Relaxed structures: P63/mmc CuAlO2(10-10) on P63/mmc WS2(0001)

2 cells of CuAlO2(10-10) on 7 of WS2(0001), with [1-210] along [1-100]; the film is strained by −1.9% and −3.2% in the plane and +1.4% along its normal. The learned potential PET-MAD placed the film on the substrate, for up to three pairs of terminations. DFT then relaxed up to 6 Å on each side of the interface, with the rest of the substrate held and the rest of the film rigid, and the same atoms of each slab alone.

The interface (32 Al, 32 Cu, 64 O, 56 S and 28 W atoms), relaxed in r2SCAN+rVV10:
212
Lattice="0 5.4861 0 -11.0859 -2.7431 0 0 0 57.6" pbc="T T F"
S -9.501 -1.83 7.051
S -11.085 0.913 7.051
S -7.917 0.913 7.051
S -4.75 0.913 7.051
S -1.583 0.913 7.051
S -6.334 3.656 7.051
S -3.166 3.656 7.051
W -7.919 -0.916 8.613
W -4.752 -0.916 8.613
W -9.503 1.827 8.613
W -6.335 1.827 8.613
W -3.168 1.827 8.613
W -0.001 1.827 8.613
W -1.584 4.57 8.613
S -9.502 -1.829 10.175
S -7.918 0.914 10.175
S -4.751 0.914 10.175
S -1.584 0.914 10.175
S -6.335 3.657 10.175
S -3.167 3.657 10.175
S 0 3.657 10.175
S -7.918 -0.914 13.228
S -4.751 -0.914 13.228
S -9.502 1.829 13.228
S -6.335 1.829 13.228
S -3.167 1.829 13.228
S 0 1.829 13.228
S -1.584 4.572 13.228
W -9.502 -1.829 14.79
W -7.918 0.914 14.79
W -4.751 0.914 14.79
W -1.584 0.914 14.79
W -6.335 3.657 14.79
W -3.167 3.657 14.79
W 0 3.657 14.79
S -7.918 -0.914 16.351
S -4.751 -0.914 16.351
S -9.502 1.829 16.351
S -6.335 1.829 16.351
S -3.167 1.829 16.351
S 0 1.829 16.351
S -1.584 4.572 16.351
S -9.502 -1.829 19.438
S -7.918 0.914 19.438
S -4.751 0.914 19.438
S -1.584 0.914 19.438
S -6.335 3.657 19.438
S -3.167 3.657 19.438
S 0 3.657 19.438
W -7.918 -0.914 20.999
W -4.751 -0.914 20.999
W -9.502 1.829 20.999
W -6.335 1.829 20.999
W -3.167 1.829 20.999
W 0 1.829 20.999
W -1.584 4.572 20.999
S -9.502 -1.829 22.561
S -7.918 0.914 22.561
S -4.751 0.914 22.561
S -1.584 0.914 22.561
S -6.335 3.657 22.561
S -3.167 3.657 22.561
S 0 3.657 22.561
S -11.079 -2.741 25.63
S -9.504 0.003 25.631
S -6.344 0.001 25.596
S -3.156 0.001 25.595
S -7.93 2.742 25.619
S -4.75 2.736 25.595
S -1.569 2.742 25.616
W -4.75 -0.915 27.142
W -11.082 -0.916 27.191
W -7.916 -0.916 27.177
W -9.502 1.828 27.194
W -6.334 1.829 27.164
W -3.164 1.829 27.161
W -1.583 4.571 27.175
S -6.316 0.001 28.707
S -3.184 0.001 28.707
S -7.912 2.743 28.746
S -4.747 2.745 28.725
S -1.586 2.743 28.738
S -9.491 -0.004 28.761
S -0.011 5.483 28.761
Cu -4.679 1.354 31.331
Cu -4.679 4.095 31.345
O -6.527 -1.391 31.401
O -6.527 1.355 31.405
O -2.832 1.354 31.404
O -2.832 4.095 31.402
Al -7.284 2.725 32.249
Al -7.278 -0.019 32.253
Al -2.081 -0.019 32.253
Al -2.077 2.724 32.25
O -8.393 -1.39 32.974
O -8.394 1.352 32.975
O -0.967 1.352 32.977
O -0.967 4.096 32.977
Cu -10.223 -1.391 33.056
Cu -10.223 1.351 33.057
O -6.504 -0.019 33.935
Cu -4.681 -0.02 33.933
O -2.858 -0.019 33.935
O -6.504 2.724 33.933
Cu -4.681 2.723 33.934
O -2.858 2.724 33.934
Al -7.474 -1.391 34.719
Al -7.474 1.353 34.718
Al -1.887 1.352 34.719
Al -1.887 4.095 34.719
Cu -10.224 -0.02 35.536
O -8.41 -0.019 35.544
O -0.952 -0.02 35.544
Cu -10.224 2.723 35.536
O -8.41 2.724 35.544
O -0.951 2.723 35.544
O -6.511 -1.392 36.379
O -6.511 1.352 36.379
Cu -4.681 1.352 36.383
O -2.851 1.353 36.379
Cu -4.681 4.095 36.382
O -2.851 4.096 36.379
Al -7.452 -0.02 37.212
Al -1.91 -0.02 37.211
Al -7.452 2.723 37.212
Al -1.91 2.724 37.211
Cu -10.224 -1.392 38.038
O -8.401 -1.384 38.043
O -0.962 1.346 38.043
Cu -10.224 1.351 38.038
O -8.401 1.359 38.043
O -0.962 4.089 38.043
O -6.504 -0.026 38.869
Cu -4.681 -0.021 38.871
O -2.858 -0.012 38.868
O -6.504 2.717 38.869
Cu -4.681 2.722 38.871
O -2.858 2.731 38.868
Al -7.452 -1.391 39.7
Al -7.452 1.352 39.7
Al -1.91 1.352 39.699
Al -1.91 4.095 39.699
Cu -10.224 -0.02 40.526
O -8.401 -0.013 40.53
O -0.962 -0.026 40.53
Cu -10.224 2.723 40.526
O -8.401 2.731 40.53
O -0.962 2.717 40.53
O -6.504 -1.398 41.357
O -6.504 1.345 41.357
Cu -4.681 1.351 41.358
O -2.858 1.36 41.356
Cu -4.681 4.094 41.358
O -2.858 4.103 41.356
Al -7.452 -0.02 42.187
Al -1.91 -0.02 42.186
Al -7.452 2.723 42.187
Al -1.91 2.724 42.186
Cu -10.224 -1.392 43.013
O -8.401 -1.384 43.017
O -0.962 1.346 43.017
Cu -10.224 1.351 43.013
O -8.401 1.359 43.017
O -0.962 4.089 43.017
O -6.504 -0.026 43.844
Cu -4.681 -0.021 43.846
O -2.858 -0.012 43.843
O -6.504 2.717 43.844
Cu -4.681 2.722 43.846
O -2.858 2.731 43.843
Al -7.452 -1.391 44.675
Al -7.452 1.352 44.675
Al -1.91 1.352 44.673
Al -1.91 4.095 44.673
Cu -10.223 -0.021 45.502
O -8.393 -0.02 45.505
O -0.969 -0.02 45.503
Cu -10.223 2.722 45.502
O -8.393 2.723 45.505
O -0.969 2.723 45.503
O -6.495 -1.392 46.34
O -6.495 1.351 46.34
O -2.866 1.353 46.339
O -2.866 4.096 46.339
Cu -4.68 1.349 46.351
Cu -4.68 4.093 46.351
Al -7.432 -0.02 47.168
Al -1.929 -0.02 47.167
Al -7.432 2.723 47.168
Al -1.929 2.723 47.167
O -8.401 -1.392 47.947
O -8.401 1.351 47.947
O -0.959 1.351 47.947
O -0.959 4.094 47.947
Cu -10.223 -1.394 47.952
Cu -10.223 1.349 47.952
Cu -4.681 -0.024 48.829
Cu -4.681 2.719 48.829
O -6.517 -0.021 48.918
O -2.844 -0.019 48.916
O -6.517 2.722 48.918
O -2.844 2.724 48.916
Al -7.636 -1.391 49.645
Al -7.636 1.352 49.645
Al -1.726 1.352 49.644
Al -1.726 4.095 49.644
O -8.378 -0.02 50.505
O -0.987 -0.02 50.507
O -8.378 2.723 50.505
O -0.987 2.723 50.507
Cu -10.226 -0.022 50.559
Cu -10.226 2.721 50.559

The strained slab of P63/mmc CuAlO2(10-10) alone (32 Al, 32 Cu and 64 O atoms), relaxed in r2SCAN+rVV10:
128
Lattice="0 5.4861 0 -11.0859 -2.7431 0 0 0 33.6" pbc="T T F"
O -6.529 -1.392 7.241
O -6.529 1.351 7.241
Cu -4.682 1.351 7.218
O -2.834 1.351 7.24
Cu -4.681 4.094 7.219
O -2.834 4.094 7.241
Al -7.265 -0.021 8.106
Al -2.098 -0.021 8.105
Al -7.265 2.722 8.106
Al -2.098 2.722 8.105
O -8.391 -1.392 8.833
O -8.391 1.351 8.833
O -0.972 1.351 8.832
O -0.972 4.094 8.832
Cu -10.224 -1.393 8.933
Cu -10.225 1.351 8.933
O -6.504 -0.02 9.795
Cu -4.682 -0.021 9.8
O -2.859 -0.02 9.794
O -6.504 2.723 9.795
Cu -4.682 2.722 9.799
O -2.859 2.723 9.794
Al -7.476 -1.392 10.577
Al -7.477 1.351 10.577
Al -1.887 1.351 10.576
Al -1.886 4.094 10.576
Cu -10.224 -0.021 11.398
O -8.411 -0.02 11.404
O -0.952 -0.02 11.404
Cu -10.225 2.722 11.399
O -8.411 2.723 11.404
O -0.952 2.722 11.404
O -6.513 -1.392 12.239
O -6.513 1.351 12.239
Cu -4.682 1.351 12.243
O -2.851 1.352 12.238
Cu -4.682 4.094 12.243
O -2.851 4.095 12.238
Al -7.453 -0.02 13.072
Al -1.911 -0.02 13.071
Al -7.453 2.723 13.072
Al -1.911 2.723 13.071
Cu -10.225 -1.392 13.899
O -8.402 -1.385 13.903
O -0.963 1.345 13.903
Cu -10.225 1.351 13.899
O -8.402 1.358 13.903
O -0.963 4.088 13.903
O -6.505 -0.027 14.729
Cu -4.682 -0.021 14.731
O -2.859 -0.012 14.728
O -6.505 2.716 14.729
Cu -4.682 2.722 14.731
O -2.859 2.731 14.728
Al -7.453 -1.392 15.56
Al -7.453 1.351 15.56
Al -1.911 1.352 15.559
Al -1.911 4.095 15.559
Cu -10.225 -0.021 16.386
O -8.402 -0.013 16.39
O -0.963 -0.026 16.39
Cu -10.225 2.722 16.386
O -8.402 2.73 16.39
O -0.963 2.717 16.39
O -6.505 -1.398 17.217
O -6.505 1.345 17.217
Cu -4.682 1.351 17.219
O -2.859 1.359 17.216
Cu -4.682 4.094 17.219
O -2.859 4.102 17.216
Al -7.453 -0.02 18.047
Al -1.911 -0.02 18.046
Al -7.453 2.723 18.047
Al -1.911 2.723 18.046
Cu -10.225 -1.392 18.873
O -8.402 -1.385 18.878
O -0.963 1.345 18.878
Cu -10.225 1.351 18.873
O -8.402 1.358 18.878
O -0.963 4.088 18.878
O -6.505 -0.027 19.704
Cu -4.682 -0.021 19.706
O -2.859 -0.012 19.703
O -6.505 2.716 19.704
Cu -4.682 2.722 19.706
O -2.859 2.731 19.703
Al -7.453 -1.392 20.535
Al -7.453 1.351 20.535
Al -1.911 1.352 20.534
Al -1.911 4.095 20.534
Cu -10.224 -0.022 21.362
O -8.394 -0.02 21.365
O -0.97 -0.021 21.363
Cu -10.224 2.721 21.362
O -8.394 2.723 21.365
O -0.97 2.722 21.363
O -6.496 -1.393 22.2
Cu -4.681 1.349 22.211
O -6.496 1.35 22.2
O -2.867 1.352 22.199
Cu -4.681 4.092 22.211
O -2.867 4.095 22.199
Al -7.433 -0.02 23.028
Al -1.93 -0.02 23.027
Al -7.433 2.723 23.028
Al -1.93 2.723 23.027
Cu -10.224 -1.395 23.812
O -8.402 -1.393 23.808
Cu -10.224 1.348 23.812
O -8.402 1.35 23.808
O -0.96 1.351 23.808
O -0.96 4.094 23.808
Cu -4.681 -0.024 24.689
Cu -4.681 2.719 24.689
O -6.518 -0.022 24.778
O -2.845 -0.019 24.776
O -6.518 2.722 24.778
O -2.845 2.724 24.776
Al -7.637 -1.391 25.506
Al -7.637 1.352 25.506
Al -1.727 1.351 25.504
Al -1.727 4.094 25.504
Cu -10.226 -0.022 26.419
O -8.379 -0.02 26.365
O -0.988 -0.021 26.367
Cu -10.226 2.721 26.419
O -8.379 2.723 26.365
O -0.988 2.723 26.367
